Relaxed surfaces of MnCoSi3 (Pbcn)

Miller indices refer to the conventional cell with roughly a = 10.6 Å, b = 8.5 Å, c = 5.3 Å. A slab's termination, or an adsorbate's site, needn't be the most stable one. Unless it was free, the lattice is the bulk crystal's, which may come from another functional.

A (110) slab (16 Co, 16 Mn and 48 Si atoms), relaxed in r2SCAN with the first 32 atoms held:
80
Lattice="5.333 0 0 0 13.4942 0 0 0 27.2944" pbc="T T F"
Co 4 2.235 11.505
Co 4 8.982 11.505
Si 3.203 4.305 11.646
Mn 1.388 5.722 11.608
Si 4.796 11.052 11.646
Mn 1.278 12.469 11.608
Si 2.13 1.022 12.425
Si 0.537 7.769 12.425
Mn 4.055 6.353 12.463
Mn 3.945 13.1 12.463
Co 1.333 3.092 12.566
Co 1.333 9.839 12.566
Si 0.214 4.814 13.401
Si 2.453 11.561 13.401
Si 4.796 1.937 13.558
Si 3.203 8.684 13.558
Si 2.202 6.391 13.736
Si 0.464 13.138 13.736
Si 2.453 3.546 14.425
Si 0.214 10.293 14.425
Si 3.131 0.366 14.63
Si 4.869 7.113 14.63
Mn 1.278 1.602 14.935
Mn 1.388 8.349 14.935
Co 4 5.083 15.031
Co 4 11.83 15.031
Co 1.333 5.572 15.637
Co 1.333 12.319 15.637
Mn 3.945 2.305 15.732
Mn 4.055 9.053 15.732
Si 0.464 3.542 16.037
Si 2.202 10.289 16.037
Si 2.671 1.35 7.345
Si 5.329 8.097 7.345
Si 0.349 5.058 7.893
Si 2.318 11.805 7.893
Si 5.001 1.679 8.263
Si 2.999 8.426 8.263
Mn 1.404 3.059 8.384
Mn 1.262 9.806 8.384
Co 4.033 6.474 8.464
Co 3.966 13.221 8.464
Co 1.375 0.273 9.061
Mn 4.132 3.722 9.124
Co 1.292 7.02 9.061
Mn 3.867 10.469 9.124
Si 2.303 5.016 9.31
Si 0.363 11.763 9.31
Si 2.819 1.853 9.727
Si 5.181 8.6 9.727
Si 4.886 5.719 10.329
Si 3.114 12.466 10.329
Si 0.589 3.49 10.512
Si 2.078 10.237 10.512
Si 5.135 0.509 10.663
Si 2.865 7.256 10.663
Si 5.118 0.376 16.261
Si 2.882 7.123 16.261
Si 3.12 4.217 16.924
Si 4.88 10.964 16.924
Si 2.129 1.904 17.097
Si 0.537 8.651 17.097
Si 5.058 5.808 17.169
Si 2.942 12.555 17.169
Co 3.953 0.816 18.125
Co 4.046 7.563 18.125
Mn 1.287 4.308 18.245
Mn 1.379 11.055 18.245
Si 4.871 2.853 18.271
Si 3.129 9.6 18.271
Si 2.311 6.342 18.867
Si 0.355 13.089 18.867
Mn 3.983 4.876 18.959
Mn 4.017 11.624 18.959
Co 1.341 1.601 19.09
Co 1.326 8.348 19.09
Si 2.806 3.104 19.658
Si 0.12 6.45 19.67
Si 5.194 9.851 19.658
Si 2.547 13.197 19.67

A (021) slab (32 Co, 32 Mn and 96 Si atoms), relaxed in r2SCAN:
160
Lattice="10.4978 0 0 0 13.6255 0 0 0 27.7481" pbc="T T F"
Si 9.164 4.894 7.458
Si 6.582 11.706 7.458
Si 1.077 1.335 7.91
Si 6.418 1.396 7.921
Si 4.172 8.148 7.91
Si 9.329 8.209 7.921
Si 1.573 4.661 8.139
Si 3.675 11.474 8.139
Si 6.828 4.633 8.372
Si 8.919 11.446 8.372
Mn 2.58 6.627 8.474
Mn 2.669 13.44 8.474
Co 10.4 3.315 8.601
Mn 7.905 6.566 8.569
Co 5.347 10.128 8.601
Mn 7.842 13.379 8.569
Co 5.173 3.275 8.655
Co 0.076 10.088 8.655
Si 4.283 1.278 8.921
Si 0.966 8.09 8.921
Co 10.445 6.133 9.096
Co 5.302 12.945 9.096
Si 9.554 1.282 9.203
Si 6.193 8.095 9.203
Mn 2.526 2.589 9.252
Mn 7.8 2.617 9.348
Co 5.232 6.115 9.336
Mn 2.723 9.401 9.252
Mn 7.947 9.43 9.348
Co 0.017 12.927 9.336
Si 3.52 4.661 9.516
Si 1.729 11.473 9.516
Si 8.891 4.641 9.866
Si 6.855 11.453 9.866
Si 1.771 0.65 10.35
Si 3.478 7.463 10.35
Si 6.913 0.64 10.406
Si 8.834 7.452 10.406
Si 0.765 3.043 10.647
Si 6.034 3.004 10.645
Si 9.713 9.817 10.645
Si 4.484 9.856 10.647
Si 1.54 5.904 10.677
Si 3.708 12.717 10.677
Si 6.913 5.936 10.77
Si 8.834 12.748 10.77
Si 3.589 2.085 11.357
Si 1.659 8.898 11.357
Si 8.695 2.06 11.478
Si 7.052 8.872 11.478
Co 0.012 0.793 11.737
Mn 2.57 4.069 11.737
Si 4.425 5.468 11.746
Co 5.237 7.605 11.737
Mn 2.679 10.882 11.737
Si 0.824 12.281 11.746
Co 5.258 0.691 11.881
Mn 7.871 4.106 11.863
Co 10.488 7.504 11.881
Mn 7.876 10.919 11.863
Mn 2.624 0.023 12.544
Si 9.697 5.486 12.544
Mn 2.624 6.836 12.544
Si 6.05 12.299 12.544
Mn 7.891 0.081 12.647
Co 5.233 3.55 12.564
Mn 7.855 6.894 12.647
Co 0.016 10.363 12.564
Co 10.48 3.387 12.74
Co 5.267 10.2 12.74
Si 1.77 2.076 12.98
Si 3.479 8.889 12.98
Si 6.794 2.067 13.179
Si 8.952 8.879 13.179
Si 6.786 5.036 13.635
Si 8.961 11.848 13.635
Si 1.816 4.901 13.68
Si 3.433 11.714 13.68
Si 9.685 1.07 13.806
Si 6.062 7.883 13.806
Si 4.436 0.466 13.942
Si 0.813 7.279 13.942
Si 3.712 3.314 14.113
Si 8.682 3.448 14.068
Si 1.537 10.127 14.113
Si 7.064 10.261 14.068
Si 3.704 6.283 14.569
Si 1.545 13.096 14.569
Si 8.728 6.273 14.768
Si 7.019 13.086 14.768
Co 0.018 4.962 15.008
Co 5.231 11.775 15.008
Mn 2.642 1.455 15.101
Mn 2.606 8.268 15.101
Mn 7.873 1.513 15.205
Si 0.801 2.863 15.204
Co 5.265 4.8 15.184
Mn 7.873 8.326 15.205
Si 4.448 9.676 15.204
Co 10.482 11.612 15.184
Co 0.01 0.846 15.867
Mn 2.627 4.243 15.885
Co 5.239 7.658 15.867
Mn 2.622 11.056 15.885
Co 5.261 0.744 16.011
Si 6.073 2.881 16.002
Mn 7.928 4.28 16.011
Co 10.486 7.557 16.011
Si 9.674 9.694 16.002
Mn 7.818 11.093 16.011
Si 1.803 6.29 16.27
Si 3.446 13.102 16.27
Si 6.908 6.265 16.391
Si 8.838 13.077 16.391
Si 3.585 2.414 16.978
Si 1.664 9.226 16.978
Si 8.957 2.445 17.071
Si 4.464 5.346 17.103
Si 9.733 5.306 17.101
Si 6.789 9.258 17.071
Si 6.014 12.119 17.101
Si 0.785 12.158 17.103
Si 1.664 0.897 17.342
Si 3.585 7.71 17.342
Si 7.02 0.887 17.398
Si 8.727 7.699 17.398
Si 1.606 3.709 17.882
Si 3.643 10.521 17.882
Si 6.978 3.689 18.232
Si 8.769 10.502 18.232
Co 5.266 2.235 18.412
Mn 2.698 5.732 18.4
Co 10.481 9.047 18.412
Mn 2.551 12.545 18.4
Si 4.305 0.255 18.546
Mn 7.972 5.761 18.496
Si 0.944 7.067 18.546
Mn 7.775 12.574 18.496
Co 0.053 2.217 18.652
Co 5.196 9.029 18.652
Si 9.532 0.259 18.827
Si 6.215 7.072 18.827
Co 0.098 5.034 19.147
Co 5.325 5.075 19.093
Co 5.151 11.847 19.147
Co 10.422 11.887 19.093
Mn 2.593 1.783 19.179
Mn 2.656 8.596 19.179
Mn 7.918 1.722 19.274
Mn 7.829 8.535 19.274
Si 3.67 3.716 19.376
Si 1.579 10.529 19.376
Si 8.924 3.688 19.609
Si 6.822 10.501 19.609
Si 1.169 0.14 19.827
Si 6.326 0.201 19.838
Si 4.08 6.953 19.827
Si 9.42 7.014 19.838
Si 1.333 3.456 20.291
Si 3.916 10.269 20.291

A (021) slab (32 Co, 32 Mn and 96 Si atoms), relaxed in r2SCAN:
160
Lattice="10.4978 0 0 0 13.6255 0 0 0 27.7481" pbc="T T F"
Si 9.144 4.873 7.477
Si 6.602 11.686 7.477
Si 1.061 1.319 7.903
Si 6.434 1.413 7.907
Si 4.188 8.131 7.903
Si 9.313 8.226 7.907
Si 1.588 4.65 8.127
Si 3.661 11.462 8.127
Si 6.824 4.637 8.407
Si 8.922 11.45 8.407
Mn 2.599 6.609 8.47
Mn 2.65 13.422 8.47
Co 10.404 3.311 8.602
Mn 7.894 6.582 8.564
Co 5.343 10.124 8.602
Mn 7.853 13.395 8.564
Co 5.171 3.271 8.656
Co 0.078 10.083 8.656
Si 4.262 1.272 8.784
Si 0.987 8.085 8.784
Co 10.447 6.131 9.073
Co 5.3 12.944 9.073
Si 9.566 1.289 9.245
Mn 2.531 2.589 9.241
Si 6.18 8.102 9.245
Mn 2.718 9.401 9.241
Mn 7.8 2.615 9.343
Co 5.236 6.114 9.339
Mn 7.947 9.428 9.343
Co 0.013 12.926 9.339
Si 3.523 4.654 9.52
Si 1.726 11.467 9.52
Si 8.917 4.636 9.886
Si 6.829 11.448 9.886
Si 1.778 0.655 10.344
Si 3.471 7.468 10.344
Si 6.896 0.624 10.403
Si 8.851 7.437 10.403
Si 0.771 3.041 10.646
Si 6.03 2.978 10.649
Si 9.716 9.791 10.649
Si 4.478 9.854 10.646
Si 1.538 5.911 10.667
Si 3.711 12.724 10.667
Si 6.913 5.931 10.778
Si 8.834 12.743 10.778
Si 3.6 2.083 11.328
Si 1.649 8.896 11.328
Si 8.683 2.056 11.487
Si 7.064 8.869 11.487
Co 0.01 0.795 11.722
Mn 2.57 4.068 11.733
Si 4.423 5.469 11.745
Co 5.239 7.608 11.722
Mn 2.679 10.881 11.733
Si 0.826 12.282 11.745
Co 5.263 0.698 11.898
Mn 7.873 4.105 11.865
Co 10.483 7.511 11.898
Mn 7.873 10.918 11.865
Mn 2.626 0.023 12.54
Mn 2.623 6.836 12.54
Mn 7.891 0.08 12.648
Co 5.235 3.553 12.564
Si 9.701 5.489 12.57
Mn 7.856 6.893 12.648
Co 0.014 10.366 12.564
Si 6.045 12.302 12.57
Co 10.481 3.383 12.742
Co 5.266 10.196 12.742
Si 1.783 2.08 12.967
Si 3.466 8.893 12.967
Si 6.786 2.063 13.191
Si 8.961 8.875 13.191
Si 6.783 5.036 13.636
Si 8.963 11.849 13.636
Si 1.818 4.902 13.678
Si 3.431 11.714 13.678
Si 9.684 1.075 13.799
Si 6.062 7.887 13.799
Si 4.435 0.462 13.949
Si 0.813 7.275 13.949
Si 3.715 3.314 14.113
Si 8.68 3.448 14.07
Si 1.534 10.126 14.113
Si 7.067 10.261 14.07
Si 3.712 6.287 14.558
Si 1.537 13.099 14.558
Si 8.715 6.269 14.781
Si 7.032 13.082 14.781
Co 0.017 4.966 15.006
Co 5.232 11.779 15.006
Mn 2.642 1.456 15.1
Mn 2.607 8.269 15.1
Mn 7.875 1.514 15.208
Si 0.797 2.86 15.178
Co 5.263 4.796 15.184
Mn 7.872 8.326 15.208
Si 4.452 9.673 15.178
Co 10.484 11.609 15.184
Co 0.014 0.839 15.85
Co 5.234 7.651 15.85
Mn 2.624 4.244 15.883
Mn 2.624 11.057 15.883
Co 5.259 0.741 16.026
Si 6.075 2.88 16.003
Mn 7.928 4.282 16.015
Co 10.488 7.554 16.026
Si 9.672 9.693 16.003
Mn 7.819 11.094 16.015
Si 1.815 6.293 16.261
Si 3.434 13.106 16.261
Si 6.898 6.266 16.42
Si 8.849 13.079 16.42
Si 3.585 2.419 16.97
Si 1.664 9.231 16.97
Si 8.96 2.438 17.081
Si 9.727 5.308 17.102
Si 4.468 5.371 17.099
Si 6.787 9.251 17.081
Si 6.02 12.121 17.102
Si 0.781 12.184 17.099
Si 1.647 0.913 17.345
Si 3.602 7.726 17.345
Si 7.027 0.881 17.404
Si 8.72 7.694 17.404
Si 1.581 3.714 17.862
Si 3.668 10.526 17.862
Si 6.975 3.695 18.228
Si 8.772 10.508 18.228
Co 5.261 2.236 18.409
Mn 2.698 5.734 18.405
Co 10.485 9.048 18.409
Mn 2.551 12.547 18.405
Si 4.318 0.248 18.503
Mn 7.967 5.761 18.507
Si 0.931 7.06 18.503
Mn 7.78 12.573 18.507
Co 0.051 2.218 18.675
Co 5.198 9.031 18.675
Si 9.511 0.264 18.964
Si 6.236 7.077 18.964
Co 0.094 5.038 19.146
Co 5.327 5.079 19.092
Co 5.155 11.851 19.146
Co 10.42 11.892 19.092
Mn 2.604 1.767 19.184
Mn 2.645 8.58 19.184
Mn 7.899 1.74 19.278
Si 3.674 3.712 19.341
Mn 7.848 8.553 19.278
Si 1.575 10.525 19.341
Si 8.91 3.7 19.621
Si 6.837 10.512 19.621
Si 1.185 0.124 19.841
Si 6.31 0.218 19.845
Si 4.064 6.937 19.841
Si 9.437 7.031 19.845
Si 1.354 3.476 20.271
Si 3.895 10.289 20.271

A (110) slab (16 Co, 16 Mn and 48 Si atoms), relaxed in r2SCAN with the first 32 atoms held:
80
Lattice="5.333 0 0 0 13.4942 0 0 0 27.4721" pbc="T T F"
Co 4 3.655 11.505
Co 4 10.402 11.505
Mn 1.388 0.394 11.608
Si 4.796 5.725 11.646
Mn 1.278 7.141 11.608
Si 3.203 12.472 11.646
Si 0.537 2.442 12.425
Si 2.13 9.189 12.425
Mn 4.055 1.025 12.463
Mn 3.945 7.773 12.463
Co 1.333 4.512 12.566
Co 1.333 11.259 12.566
Si 2.453 6.234 13.401
Si 0.214 12.981 13.401
Si 3.203 3.357 13.558
Si 4.796 10.104 13.558
Si 2.202 1.064 13.736
Si 0.464 7.811 13.736
Si 0.214 4.966 14.425
Si 2.453 11.713 14.425
Si 4.869 1.786 14.63
Si 3.131 8.533 14.63
Mn 1.388 3.022 14.935
Mn 1.278 9.769 14.935
Co 4 6.502 15.031
Co 4 13.25 15.031
Co 1.333 0.245 15.637
Co 1.333 6.992 15.637
Mn 4.055 3.725 15.732
Mn 3.945 10.472 15.732
Si 2.202 4.961 16.037
Si 0.464 11.709 16.037
Si 5.307 2.812 7.396
Si 0.368 13.261 7.915
Si 2.354 6.525 7.954
Si 3.022 3.106 8.327
Si 5.089 9.842 8.28
Mn 1.295 4.499 8.391
Mn 1.399 11.304 8.426
Co 4.035 1.14 8.462
Co 4.086 7.875 8.545
Co 1.298 1.717 9.077
Mn 3.886 5.142 9.132
Co 1.382 8.436 9.075
Mn 4.158 11.904 9.131
Si 0.382 6.439 9.33
Si 2.321 13.201 9.322
Si 3.001 9.906 9.464
Si 5.269 3.34 9.786
Si 4.882 0.409 10.337
Si 3.117 7.178 10.343
Si 2.103 4.934 10.524
Si 0.594 11.662 10.533
Si 2.866 1.929 10.676
Si 5.174 8.702 10.691
Si 2.876 1.78 16.269
Si 5.137 8.547 16.278
Si 4.9 5.67 16.905
Si 3.108 12.389 16.931
Si 5.056 0.48 17.148
Si 0.558 3.359 17.137
Si 2.132 10.058 17.11
Si 2.951 7.237 17.162
Co 4.065 2.216 18.104
Si 3.211 4.258 18.11
Co 3.976 8.963 18.141
Mn 1.392 5.758 18.198
Si 4.876 11.03 18.294
Mn 1.28 12.527 18.266
Si 2.365 1.061 19.018
Mn 3.984 6.26 19.014
Si 0.341 7.759 18.975
Mn 3.992 13.062 18.953
Co 1.339 9.783 19.112
Co 1.401 3.143 19.17
Si 0.148 1.145 19.635
Si 2.549 7.909 19.678
Si 2.791 11.314 19.675
Si 0.072 4.776 19.871
Si 2.39 5.121 20.28

A (111) slab (24 Co, 24 Mn and 72 Si atoms), relaxed in r2SCAN:
120
Lattice="10.0165 0 0 2.8394 11.4273 0 0 0 26.5582" pbc="T T F"
Si 10.521 10.046 7.15
Si 5.472 1.544 7.772
Si 0.858 3.379 7.848
Si 1.197 1.058 7.86
Mn 6.385 5.391 7.856
Si 4.135 6.286 7.891
Mn 2.676 10.735 7.885
Si 4.633 9.643 7.959
Co 9.63 8.044 8.079
Co 3.039 2.351 8.158
Si 4.609 3.995 8.344
Si 8.641 5.883 8.327
Mn 2.374 4.975 8.35
Si 11.934 8.602 8.448
Mn 8.661 10.673 8.38
Si 3.626 0.255 8.502
Co 9.136 1.947 8.468
Co 5.473 7.775 8.621
Si 7.541 8.481 8.648
Si 7.63 3.59 8.879
Si 10.948 11.408 9.177
Si 10.851 6.478 9.372
Co 6.578 1.499 9.754
Mn 9.978 4.361 9.777
Co 2.927 7.16 9.812
Si 9.959 9.234 9.842
Si 6.559 6.317 9.875
Mn 6.247 10.023 9.929
Si 3.933 10.969 9.898
Si 2.149 3.461 10.028
Si 4.514 2.229 10.187
Co 2.431 1.239 10.445
Mn 5.899 4.105 10.372
Co 8.834 6.923 10.413
Si 9.986 2.09 10.457
Si 3.834 5.238 10.515
Si 4.521 8.555 10.541
Mn 12.165 9.766 10.498
Si 8.324 10.951 10.635
Si 8.13 4.648 11.088
Si 7.59 8.579 11.268
Si 7.329 2.318 11.698
Si 11.89 7.925 11.829
Mn 3.534 3.415 11.922
Si 11.046 4.727 11.872
Mn 9.852 9.083 12.047
Si 5.64 11.104 11.982
Co 0.371 0.523 12.066
Co 6.823 6.214 12.095
Si 11.182 10.99 12.216
Mn 9.418 3.19 12.412
Mn 5.749 8.873 12.55
Si 3.532 9.759 12.493
Co 6.289 0.3 12.562
Si 1.653 2.325 12.563
Si 5.722 3.999 12.612
Co 2.707 6.016 12.564
Si 9.241 6.89 12.616
Si 4.769 6.776 12.896
Si 4.701 1.733 13.103
Si 8.155 9.694 13.456
Si 8.087 4.652 13.662
Si 3.615 4.537 13.943
Si 7.134 7.428 13.946
Mn 7.107 2.554 14.008
Co 10.149 5.411 13.995
Si 11.203 9.103 13.995
Co 6.567 11.127 13.996
Si 9.324 1.668 14.066
Mn 3.438 8.237 14.146
Si 1.674 0.438 14.342
Mn 3.004 2.344 14.511
Co 6.033 5.213 14.463
Co 12.485 10.904 14.492
Si 7.216 0.323 14.577
Mn 9.322 8.012 14.636
Si 0.966 3.503 14.73
Si 1.81 6.7 14.686
Si 5.527 9.109 14.86
Si 5.266 2.848 15.29
Si 4.726 6.779 15.47
Si 4.532 0.476 15.924
Si 8.335 2.873 16.018
Si 9.022 6.189 16.043
Mn 0.691 1.661 16.06
Co 4.022 4.505 16.145
Si 2.87 9.337 16.102
Co 10.425 10.189 16.114
Mn 6.956 7.323 16.186
Si 8.341 9.199 16.371
Si 10.707 7.966 16.53
Mn 6.609 1.404 16.629
Si 8.923 0.459 16.66
Si 2.897 2.193 16.716
Co 9.928 4.267 16.746
Si 6.297 5.11 16.684
Mn 2.877 7.066 16.781
Co 6.278 9.928 16.804
Si 2.005 4.949 17.186
Si 1.908 0.019 17.381
Si 5.226 7.838 17.679
Si 5.315 2.946 17.911
Co 7.383 3.652 17.937
Si 0.922 2.826 18.111
Co 3.72 9.48 18.091
Si 9.229 11.173 18.056
Mn 4.195 0.754 18.178
Si 4.215 5.544 18.232
Mn 10.482 6.452 18.208
Si 8.247 7.432 18.214
Co 9.817 9.077 18.4
Co 3.226 3.383 18.479
Si 8.223 1.784 18.599
Mn 10.18 0.693 18.674
Si 8.721 5.141 18.667
Mn 6.471 6.037 18.702
Si 11.998 8.049 18.71
Si 11.659 10.369 18.698
Si 7.384 9.884 18.786
Si 2.335 1.381 19.408

A (201) slab (24 Co, 24 Mn and 72 Si atoms), relaxed in r2SCAN:
120
Lattice="8.4787 0 0 0 14.9656 0 0 0 25.0231" pbc="T T F"
Si 0.581 14.17 7.274
Si 6.016 2.228 7.599
Si 3.71 3.424 7.556
Si 8.129 6.027 7.604
Mn 1.756 4.957 7.721
Si 3.862 5.923 7.671
Si 6.013 9.584 7.7
Mn 5.91 4.739 7.788
Si 5.946 7.113 7.827
Si 3.67 11.27 7.845
Mn 5.869 12.039 7.8
Co 3.755 1.074 7.883
Mn 1.562 12.233 7.907
Co 7.997 0.982 8.035
Co 3.918 8.216 7.976
Co 7.926 8.252 8.075
Si 0.63 10.146 8.299
Si 0.501 3.087 8.353
Si 2.981 13.898 8.428
Si 6.671 14.194 8.354
Si 7.911 12.143 8.945
Si 1.673 0.97 8.95
Si 1.889 8.105 9.09
Si 4.929 1.444 9.594
Mn 2.695 2.933 9.603
Si 7.264 5.096 9.582
Co 4.883 13.965 9.644
Mn 6.907 2.844 9.685
Si 4.855 3.997 9.67
Mn 2.691 10.239 9.673
Co 0.473 14.014 9.727
Si 2.536 5.304 9.827
Co 0.605 6.446 9.771
Co 4.817 6.392 9.76
Si 4.812 9.042 9.77
Mn 6.917 10.244 9.762
Si 4.989 11.589 9.883
Si 7.752 8.14 10.328
Si 1.793 12.282 10.264
Si 7.891 0.932 10.389
Si 0.702 3.034 10.886
Si 0.573 10.195 10.853
Si 6.579 13.722 11.104
Si 3.551 14.549 11.332
Mn 1.591 0.947 11.419
Si 3.633 2.166 11.496
Si 3.646 7.184 11.54
Mn 5.827 0.914 11.559
Co 3.864 4.647 11.587
Si 6.039 5.98 11.551
Mn 1.586 8.34 11.603
Mn 5.826 8.313 11.647
Co 3.582 12.103 11.57
Co 8.098 12.11 11.575
Co 7.812 4.592 11.695
Si 3.511 9.708 11.776
Si 6.13 3.185 11.858
Si 0.738 6.262 12.109
Si 6.64 10.443 12.074
Si 0.581 14.039 12.197
Si 7.898 8.291 12.826
Si 7.741 1.102 12.914
Si 1.838 11.887 12.95
Si 2.348 4.179 13.165
Si 4.968 12.622 13.247
Co 0.667 2.772 13.328
Co 4.615 2.716 13.436
Co 0.381 10.22 13.448
Mn 2.652 14.016 13.376
Mn 6.893 13.989 13.42
Si 4.832 0.18 13.483
Si 2.439 1.384 13.472
Si 4.846 5.198 13.527
Mn 2.652 6.449 13.464
Co 4.896 10.227 13.453
Mn 6.888 6.417 13.604
Si 4.928 7.78 13.691
Si 1.899 8.607 13.919
Si 7.777 4.33 14.137
Si 7.905 12.135 14.171
Si 0.588 6.432 14.634
Si 0.727 14.189 14.695
Si 6.686 10.048 14.759
Si 3.49 10.74 15.14
Si 5.942 2.06 15.196
Co 7.873 0.918 15.252
Co 3.662 0.972 15.264
Mn 1.572 4.52 15.339
Co 8.005 8.316 15.297
Mn 1.562 12.085 15.262
Si 3.667 13.288 15.253
Si 1.215 2.268 15.441
Si 3.624 3.367 15.353
Mn 5.784 4.431 15.42
Si 3.55 5.92 15.429
Co 3.596 8.365 15.379
Mn 5.788 12.091 15.35
Si 6.59 14.225 15.934
Si 6.805 6.394 16.073
Si 0.567 10.186 16.078
Si 5.497 8.431 16.595
Si 7.978 4.277 16.671
Si 1.808 8.136 16.669
Si 7.848 12.183 16.725
Co 0.553 14.078 16.948
Co 0.482 6.382 16.989
Co 4.56 14.114 17.047
Co 4.724 6.29 17.141
Mn 6.917 10.097 17.116
Si 2.532 0.251 17.196
Mn 2.569 2.625 17.235
Mn 2.61 10.291 17.223
Si 4.809 11.059 17.179
Mn 6.723 2.407 17.303
Si 2.465 12.745 17.323
Si 0.35 1.337 17.419
Si 4.617 1.441 17.352
Si 2.462 5.136 17.424
Si 4.768 3.94 17.467
Si 7.897 8.159 17.75
